Relaxed structures: Fm-3m Ag(111) on F-43m BAs(111)A

16 cells of Ag(111) on 12 of BAs(111)A, with [1-10] along [2-1-1]; the film is strained by +1.4% and +1.4% in the plane and −0.9% along its normal. The learned potential PET-MAD placed the film on the substrate, for up to three pairs of terminations. DFT then relaxed up to 6 Å on each side of the interface, with the rest of the substrate held and the rest of the film rigid, and the same atoms of each slab alone.

The interface (Ag80As96B96), relaxed in r2SCAN+rVV10:
272
Lattice="10.1409 5.8548 0 -10.1409 5.8548 0 0 0 46.08" pbc="T T F"
B -0.001 1.955 6.99
B -3.381 7.81 6.99
B 3.38 7.81 6.99
As -3.376 3.907 7.459
As 3.384 3.907 7.459
As 0.004 9.762 7.459
As -1.651 0.999 7.74
As 1.657 1.001 7.745
As 0.003 3.866 7.747
As -5.031 6.854 7.74
As -1.723 6.856 7.745
As 1.73 6.854 7.74
As 5.038 6.856 7.745
As -3.378 9.721 7.747
As 3.383 9.721 7.747
B -3.377 2.045 8.341
B 3.383 2.045 8.341
B -4.987 4.835 8.341
B -1.767 4.836 8.342
B 1.773 4.835 8.341
B 4.994 4.836 8.342
B 0.003 7.9 8.341
B -1.607 10.69 8.341
B 1.613 10.69 8.342
B 0.006 1.957 8.744
B -3.374 7.812 8.744
B 3.386 7.812 8.744
As -3.377 1.963 10.473
As 3.384 1.963 10.473
As -5.061 4.877 10.473
As -1.695 4.878 10.474
As 1.699 4.877 10.473
As 5.066 4.878 10.474
As 0.004 7.818 10.473
As -1.681 10.732 10.473
As 1.685 10.733 10.474
As 0.002 1.953 10.682
As -3.379 7.808 10.682
As 3.382 7.808 10.682
B -5.045 2.942 11.22
B -1.713 2.944 11.221
B 1.716 2.942 11.22
B 5.047 2.944 11.221
B -3.379 5.826 11.221
B 3.382 5.826 11.221
B -6.759 5.855 11.174
B 0.001 5.855 11.174
B 6.762 5.855 11.174
B -1.664 8.797 11.22
B 1.667 8.799 11.221
B 0.002 11.681 11.221
As 0 0 13.278
As -5.07 2.927 13.278
As -1.69 2.927 13.278
As 1.69 2.927 13.278
As 5.07 2.927 13.278
As -6.761 5.855 13.278
As -3.38 5.855 13.278
As 0 5.855 13.278
As 3.38 5.855 13.278
As 6.761 5.855 13.278
As -1.69 8.782 13.278
As 1.69 8.782 13.278
B -1.69 0.976 13.968
B 1.69 0.976 13.968
B -6.761 3.903 13.968
B -3.38 3.903 13.968
B 0 3.903 13.968
B 3.38 3.903 13.968
B 6.761 3.903 13.968
B -5.07 6.831 13.968
B -1.69 6.831 13.968
B 1.69 6.831 13.968
B 5.07 6.831 13.968
B 0 9.758 13.968
As -1.69 0.976 16.038
As 1.69 0.976 16.038
As -6.761 3.903 16.038
As -3.38 3.903 16.038
As 0 3.903 16.038
As 3.38 3.903 16.038
As 6.761 3.903 16.038
As -5.07 6.831 16.038
As -1.69 6.831 16.038
As 1.69 6.831 16.038
As 5.07 6.831 16.038
As 0 9.758 16.038
B -3.38 1.952 16.728
B 0 1.952 16.728
B 3.38 1.952 16.728
B -8.451 4.879 16.728
B -5.07 4.879 16.728
B -1.69 4.879 16.728
B 1.69 4.879 16.728
B 5.07 4.879 16.728
B 8.451 4.879 16.728
B -3.38 7.806 16.728
B 0 7.806 16.728
B 3.38 7.806 16.728
As -3.38 1.952 18.798
As 0 1.952 18.798
As 3.38 1.952 18.798
As -8.451 4.879 18.798
As -5.07 4.879 18.798
As -1.69 4.879 18.798
As 1.69 4.879 18.798
As 5.07 4.879 18.798
As 8.451 4.879 18.798
As -3.38 7.806 18.798
As 0 7.806 18.798
As 3.38 7.806 18.798
B 0 0 19.488
B -5.07 2.927 19.488
B -1.69 2.927 19.488
B 1.69 2.927 19.488
B 5.07 2.927 19.488
B -6.761 5.855 19.488
B -3.38 5.855 19.488
B 0 5.855 19.488
B 3.38 5.855 19.488
B 6.761 5.855 19.488
B -1.69 8.782 19.488
B 1.69 8.782 19.488
As 0 0 21.558
As -5.07 2.927 21.558
As -1.69 2.927 21.558
As 1.69 2.927 21.558
As 5.07 2.927 21.558
As -6.761 5.855 21.558
As -3.38 5.855 21.558
As 0 5.855 21.558
As 3.38 5.855 21.558
As 6.761 5.855 21.558
As -1.69 8.782 21.558
As 1.69 8.782 21.558
B -1.69 0.976 22.248
B 1.69 0.976 22.248
B -6.761 3.903 22.248
B -3.38 3.903 22.248
B 0 3.903 22.248
B 3.38 3.903 22.248
B 6.761 3.903 22.248
B -5.07 6.831 22.248
B -1.69 6.831 22.248
B 1.69 6.831 22.248
B 5.07 6.831 22.248
B 0 9.758 22.248
As -1.686 0.981 24.33
As 1.688 0.978 24.327
As -3.387 3.905 24.33
As 0.001 3.92 24.322
As 3.389 3.903 24.33
As -5.072 6.821 24.327
As -1.685 6.833 24.299
As 1.686 6.832 24.3
As 5.072 6.824 24.327
As -3.369 9.748 24.32
As 3.369 9.749 24.332
As -0.001 9.753 24.302
B 0.007 1.968 25.022
B -5.082 4.87 25.036
B -1.696 4.897 25
B 1.698 4.894 25.001
B 5.09 4.873 25.021
B -6.761 7.804 24.996
B -3.37 7.79 24.994
B 0.003 7.806 24.978
B 3.367 7.787 25.009
B 6.759 7.804 24.996
B -1.676 10.731 24.999
B 1.667 10.73 25.008
As 0 2.175 27.099
As -5.208 4.792 27.127
As 5.232 4.774 27.105
As -1.717 5.004 27.079
As 1.711 4.986 27.086
As -3.293 7.703 27.07
As 3.296 7.703 27.09
As -6.763 7.798 27.078
As 0.003 7.81 27.066
As 6.753 7.803 27.078
As -1.611 10.691 27.079
As 1.587 10.696 27.09
B -1.749 3.014 27.748
B -0.007 5.894 27.747
B -5.023 8.688 27.746
B -1.67 8.756 27.73
B 1.754 3.021 27.802
B -6.862 5.842 27.753
B 6.865 5.86 27.804
B 5.008 8.694 27.758
B 1.672 8.77 27.767
Ag 0.549 2.189 29.818
Ag 3.012 3.617 29.81
Ag -4.562 5.109 29.826
Ag 5.606 5.124 29.83
Ag 3.055 6.52 29.818
Ag -2.027 6.574 29.822
Ag 8.06 6.553 29.811
Ag 0.56 8.056 29.837
Ag 2.99 9.461 29.792
Ag 0.477 10.983 29.809
Ag -2.017 3.591 29.901
Ag 0.463 5.179 29.879
Ag -7.095 6.478 29.908
Ag -4.596 8.058 29.88
Ag 5.501 8.089 29.894
Ag -1.987 9.434 29.882
Ag -0.364 0.715 32.123
Ag -2.896 5.109 32.145
Ag -2.906 2.174 32.208
Ag 2.179 2.166 32.176
Ag -0.349 3.644 32.196
Ag -5.448 3.653 32.186
Ag 4.7 3.656 32.163
Ag -7.984 5.095 32.188
Ag 2.182 5.107 32.163
Ag 7.255 5.096 32.168
Ag -5.413 6.568 32.19
Ag -0.36 6.583 32.186
Ag 4.704 6.558 32.169
Ag -2.902 8.026 32.188
Ag 2.184 8.025 32.174
Ag -0.351 9.503 32.189
Ag -1.224 2.177 34.489
Ag -3.759 3.64 34.489
Ag 1.311 3.64 34.489
Ag -6.294 5.104 34.489
Ag -1.224 5.104 34.489
Ag 3.846 5.104 34.489
Ag -8.83 6.568 34.489
Ag -3.759 6.568 34.489
Ag 1.311 6.568 34.489
Ag 6.382 6.568 34.489
Ag -6.294 8.032 34.489
Ag -1.224 8.032 34.489
Ag 3.846 8.032 34.489
Ag -3.759 9.495 34.489
Ag 1.311 9.495 34.489
Ag -1.224 10.959 34.489
Ag 0.467 2.174 36.813
Ag -2.068 3.637 36.813
Ag 3.003 3.637 36.813
Ag -4.603 5.101 36.813
Ag 0.467 5.101 36.813
Ag 5.538 5.101 36.813
Ag -7.138 6.565 36.813
Ag -2.068 6.565 36.813
Ag 3.003 6.565 36.813
Ag 8.073 6.565 36.813
Ag -4.603 8.028 36.813
Ag 0.467 8.028 36.813
Ag 5.538 8.028 36.813
Ag -2.068 9.492 36.813
Ag 3.003 9.492 36.813
Ag 0.467 10.956 36.813
Ag -0.378 0.713 39.144
Ag -2.913 2.176 39.144
Ag 2.157 2.176 39.144
Ag -5.448 3.64 39.144
Ag -0.378 3.64 39.144
Ag 4.692 3.64 39.144
Ag -7.984 5.104 39.144
Ag -2.913 5.104 39.144
Ag 2.157 5.104 39.144
Ag 7.228 5.104 39.144
Ag -5.448 6.567 39.144
Ag -0.378 6.567 39.144
Ag 4.692 6.567 39.144
Ag -2.913 8.031 39.144
Ag 2.157 8.031 39.144
Ag -0.378 9.495 39.144

The strained slab of Fm-3m Ag(111) alone (Ag80), relaxed in r2SCAN+rVV10:
80
Lattice="10.1409 5.8548 0 -10.1409 5.8548 0 0 0 22.4" pbc="T T F"
Ag -2.054 3.634 6.549
Ag 3.02 3.632 6.548
Ag -4.591 5.096 6.549
Ag 5.553 5.098 6.549
Ag -7.125 6.562 6.548
Ag -2.053 6.559 6.549
Ag 3.018 6.561 6.548
Ag 8.088 6.562 6.547
Ag -4.587 8.024 6.549
Ag 0.482 8.024 6.55
Ag 5.551 8.024 6.549
Ag -2.053 9.488 6.549
Ag 3.014 9.49 6.549
Ag 0.48 10.952 6.549
Ag 0.479 2.17 6.551
Ag 0.484 5.096 6.556
Ag -0.363 0.705 8.879
Ag -2.899 2.168 8.879
Ag 2.172 2.169 8.88
Ag -5.434 3.632 8.88
Ag -0.365 3.631 8.881
Ag 4.709 3.632 8.879
Ag -7.969 5.098 8.879
Ag -2.899 5.096 8.88
Ag 2.174 5.096 8.876
Ag 7.244 5.096 8.879
Ag -5.433 6.561 8.88
Ag -0.362 6.559 8.88
Ag 4.709 6.559 8.88
Ag -2.897 8.023 8.879
Ag 2.173 8.023 8.878
Ag -0.362 9.487 8.881
Ag -1.208 2.169 11.197
Ag -3.743 3.632 11.197
Ag 1.328 3.632 11.197
Ag -6.278 5.096 11.197
Ag -1.208 5.096 11.197
Ag 3.863 5.096 11.197
Ag -8.813 6.56 11.197
Ag -3.743 6.56 11.197
Ag 1.328 6.56 11.197
Ag 6.398 6.56 11.197
Ag -6.278 8.024 11.197
Ag -1.208 8.024 11.197
Ag 3.863 8.024 11.197
Ag -3.743 9.487 11.197
Ag 1.328 9.487 11.197
Ag -1.208 10.951 11.197
Ag 0.484 2.165 13.521
Ag -2.052 3.629 13.521
Ag 3.019 3.629 13.521
Ag -4.587 5.093 13.521
Ag 0.484 5.093 13.521
Ag 5.554 5.093 13.521
Ag -7.122 6.556 13.521
Ag -2.052 6.556 13.521
Ag 3.019 6.556 13.521
Ag 8.089 6.556 13.521
Ag -4.587 8.02 13.521
Ag 0.484 8.02 13.521
Ag 5.554 8.02 13.521
Ag -2.052 9.484 13.521
Ag 3.019 9.484 13.521
Ag 0.484 10.948 13.521
Ag -0.362 0.705 15.853
Ag -2.897 2.168 15.853
Ag 2.174 2.168 15.853
Ag -5.432 3.632 15.853
Ag -0.362 3.632 15.853
Ag 4.709 3.632 15.853
Ag -7.967 5.096 15.853
Ag -2.897 5.096 15.853
Ag 2.174 5.096 15.853
Ag 7.244 5.096 15.853
Ag -5.432 6.559 15.853
Ag -0.362 6.559 15.853
Ag 4.709 6.559 15.853
Ag -2.897 8.023 15.853
Ag 2.174 8.023 15.853
Ag -0.362 9.487 15.853

The interface (Ag80As96B96), relaxed in r2SCAN+rVV10:
272
Lattice="10.1409 5.8548 0 -10.1409 5.8548 0 0 0 46.08" pbc="T T F"
As -1.716 1.001 6.952
As -3.377 3.866 6.952
As 3.383 3.866 6.952
As -8.412 6.844 6.951
As -1.651 6.844 6.951
As 5.11 6.844 6.951
As -5.096 6.856 6.952
As 1.665 6.856 6.952
As 0.003 9.721 6.952
B -3.379 1.95 7.941
B -6.759 7.805 7.941
B 0.002 7.805 7.941
B 0.006 1.071 8.123
B -9.21 5.318 8.125
B -4.308 5.317 8.123
B -2.45 5.318 8.125
B 2.452 5.317 8.123
B 4.311 5.318 8.125
B -3.374 6.926 8.123
B 3.386 6.926 8.123
B -0.928 11.172 8.123
As 0.001 1.909 10.012
As 3.379 1.951 9.985
As -8.487 4.903 10.012
As -5.032 4.901 10.012
As -1.727 4.903 10.012
As 1.728 4.901 10.012
As 5.034 4.903 10.012
As 8.489 4.901 10.012
As -3.379 7.764 10.012
As -0.001 7.806 9.985
As 3.381 7.764 10.012
As 6.76 7.806 9.985
B -1.696 2.924 10.669
B 1.695 2.923 10.67
B 5.065 2.924 10.669
B -6.761 5.858 10.669
B 0 5.858 10.669
B 6.76 5.858 10.669
B -1.685 8.778 10.67
B 1.685 8.778 10.669
B 5.075 8.778 10.67
B 0 0 10.824
B -3.38 5.855 10.824
B 3.38 5.855 10.824
As 0 0 12.785
As -5.07 2.927 12.785
As -1.69 2.927 12.785
As 1.69 2.927 12.785
As 5.07 2.927 12.785
As -6.761 5.855 12.785
As -3.38 5.855 12.785
As 0 5.855 12.785
As 3.38 5.855 12.785
As 6.761 5.855 12.785
As -1.69 8.782 12.785
As 1.69 8.782 12.785
B -1.69 0.976 13.475
B 1.69 0.976 13.475
B -6.761 3.903 13.475
B -3.38 3.903 13.475
B 0 3.903 13.475
B 3.38 3.903 13.475
B 6.761 3.903 13.475
B -5.07 6.831 13.475
B -1.69 6.831 13.475
B 1.69 6.831 13.475
B 5.07 6.831 13.475
B 0 9.758 13.475
As -1.69 0.976 15.545
As 1.69 0.976 15.545
As -6.761 3.903 15.545
As -3.38 3.903 15.545
As 0 3.903 15.545
As 3.38 3.903 15.545
As 6.761 3.903 15.545
As -5.07 6.831 15.545
As -1.69 6.831 15.545
As 1.69 6.831 15.545
As 5.07 6.831 15.545
As 0 9.758 15.545
B -3.38 1.952 16.235
B 0 1.952 16.235
B 3.38 1.952 16.235
B -8.451 4.879 16.235
B -5.07 4.879 16.235
B -1.69 4.879 16.235
B 1.69 4.879 16.235
B 5.07 4.879 16.235
B 8.451 4.879 16.235
B -3.38 7.806 16.235
B 0 7.806 16.235
B 3.38 7.806 16.235
As -3.38 1.952 18.305
As 0 1.952 18.305
As 3.38 1.952 18.305
As -8.451 4.879 18.305
As -5.07 4.879 18.305
As -1.69 4.879 18.305
As 1.69 4.879 18.305
As 5.07 4.879 18.305
As 8.451 4.879 18.305
As -3.38 7.806 18.305
As 0 7.806 18.305
As 3.38 7.806 18.305
B 0 0 18.995
B -5.07 2.927 18.995
B -1.69 2.927 18.995
B 1.69 2.927 18.995
B 5.07 2.927 18.995
B -6.761 5.855 18.995
B -3.38 5.855 18.995
B 0 5.855 18.995
B 3.38 5.855 18.995
B 6.761 5.855 18.995
B -1.69 8.782 18.995
B 1.69 8.782 18.995
As 0 0 21.065
As -5.07 2.927 21.065
As -1.69 2.927 21.065
As 1.69 2.927 21.065
As 5.07 2.927 21.065
As -6.761 5.855 21.065
As -3.38 5.855 21.065
As 0 5.855 21.065
As 3.38 5.855 21.065
As 6.761 5.855 21.065
As -1.69 8.782 21.065
As 1.69 8.782 21.065
B -1.69 0.976 21.755
B 1.69 0.976 21.755
B -6.761 3.903 21.755
B -3.38 3.903 21.755
B 0 3.903 21.755
B 3.38 3.903 21.755
B 6.761 3.903 21.755
B -5.07 6.831 21.755
B -1.69 6.831 21.755
B 1.69 6.831 21.755
B 5.07 6.831 21.755
B 0 9.758 21.755
As -1.683 0.977 23.834
As 1.694 0.981 23.835
As -6.767 3.919 23.823
As -3.378 3.905 23.836
As 0.014 3.904 23.832
As 3.384 3.896 23.842
As -5.074 6.832 23.823
As -1.667 6.822 23.809
As 1.7 6.831 23.824
As 5.078 6.821 23.836
As -3.383 9.752 23.802
As 0.003 9.755 23.824
B -3.358 7.794 24.437
B -3.374 1.949 24.511
B 0.012 1.958 24.524
B -8.466 4.891 24.522
B -5.075 4.887 24.506
B -1.675 4.875 24.496
B 1.706 4.886 24.528
B 5.077 4.856 24.532
B -6.762 7.804 24.548
B 0.016 7.805 24.508
B 3.387 7.823 24.47
B -1.701 10.717 24.474
As -3.336 7.781 26.474
As 3.396 7.847 26.524
As -1.717 10.704 26.541
As -3.374 1.963 26.63
As 0.002 1.974 26.619
As 5.085 4.835 26.637
As -5.085 4.886 26.612
As -1.671 4.874 26.59
As 1.699 4.903 26.639
As 0.026 7.813 26.618
As 1.656 10.739 26.629
As -6.762 7.793 26.657
B 6.762 5.839 27.201
B -3.366 5.852 27.178
B -1.693 8.767 27.227
B -5.07 2.947 27.25
B -1.679 2.948 27.283
B -6.792 5.846 27.312
B -0.002 5.868 27.306
B 3.44 5.924 27.259
B 10.032 5.866 27.269
B -4.996 8.675 27.268
B 1.71 8.79 27.271
B 1.705 2.945 27.351
Ag -1.429 7.395 29.16
As -4.491 7.98 29.231
As 9.34 5.967 29.313
As 3.784 6.499 29.281
Ag 2.239 4.37 29.39
Ag -8.361 5.76 29.446
Ag 2.728 9.052 29.353
Ag -0.465 4.898 29.526
Ag -3.163 5.388 29.456
Ag -5.783 5.485 29.522
Ag 6.643 6.34 29.461
Ag 0.56 2.357 29.617
Ag -2.087 2.787 29.558
Ag -4.778 2.946 29.569
Ag -2.528 9.712 29.614
Ag 1.207 6.896 29.76
Ag 0.175 9.447 29.944
Ag 3.244 2.055 30.111
Ag 4.913 4.39 30.115
Ag -1.138 6.479 31.974
Ag -1.097 3.565 32.103
Ag -3.648 4.951 32.13
Ag 1.385 5.015 32.097
Ag 3.947 6.462 32.136
Ag 9.042 6.485 32.101
Ag -3.679 7.918 32.081
Ag 6.527 7.915 32.055
Ag 3.978 9.379 32.063
Ag 1.395 2.043 32.235
Ag 6.557 5.036 32.206
Ag -6.15 6.365 32.236
Ag 1.42 7.987 32.23
Ag 1.432 10.844 32.153
Ag -1.189 9.356 32.252
Ag 3.877 3.498 32.358
Ag 0.556 0.598 34.478
Ag -1.979 2.061 34.478
Ag 3.092 2.061 34.478
Ag -4.514 3.525 34.478
Ag 0.556 3.525 34.478
Ag 5.627 3.525 34.478
Ag -7.049 4.989 34.478
Ag -1.979 4.989 34.478
Ag 3.092 4.989 34.478
Ag 8.162 4.989 34.478
Ag -4.514 6.452 34.478
Ag 0.556 6.452 34.478
Ag 5.627 6.452 34.478
Ag -1.979 7.916 34.478
Ag 3.092 7.916 34.478
Ag 0.557 9.38 34.478
Ag -0.287 2.058 36.803
Ag -2.823 3.522 36.803
Ag 2.248 3.522 36.803
Ag -5.358 4.985 36.803
Ag -0.287 4.985 36.803
Ag 4.783 4.985 36.803
Ag -7.893 6.449 36.803
Ag -2.823 6.449 36.803
Ag 2.248 6.449 36.803
Ag 7.318 6.449 36.803
Ag -5.358 7.913 36.803
Ag -0.287 7.913 36.803
Ag 4.783 7.913 36.803
Ag -2.823 9.377 36.803
Ag 2.248 9.377 36.803
Ag -0.287 10.84 36.803
Ag 1.402 2.061 39.134
Ag -1.133 3.525 39.134
Ag 3.938 3.525 39.134
Ag -3.668 4.988 39.134
Ag 1.402 4.988 39.134
Ag 6.473 4.988 39.134
Ag -6.203 6.452 39.134
Ag -1.133 6.452 39.134
Ag 3.938 6.452 39.134
Ag 9.008 6.452 39.134
Ag -3.668 7.916 39.134
Ag 1.403 7.916 39.134
Ag 6.473 7.916 39.134
Ag -1.133 9.38 39.134
Ag 3.938 9.38 39.134
Ag 1.403 10.843 39.134
